Relaxed crystal structures

BaPbSn2 (P4/mmm), relaxed in r2SCAN:
{"group": "P4/mmm", "cell": {"a": 5.006, "c": 5.045}, "sites": [["Ba", "1a", 0, 0, 0], ["Pb", "1c", 0.5, 0.5, 0], ["Sn", "2e", 0, 0.5, 0.5]]}

BaInSn2 (P4/mmm), relaxed in r2SCAN:
{"group": "P4/mmm", "cell": {"a": 5.001, "c": 4.927}, "sites": [["Ba", "1a", 0, 0, 0], ["In", "1c", 0.5, 0.5, 0], ["Sn", "2e", 0, 0.5, 0.5]]}

BaPtSn3 (Pm-3m), relaxed in r2SCAN:
{"group": "Pm-3m", "cell": {"a": 5.36}, "sites": [["Ba", "1a", 0, 0, 0], ["Pt", "1b", 0.5, 0.5, 0.5], ["Sn", "3c", 0, 0.5, 0.5]]}
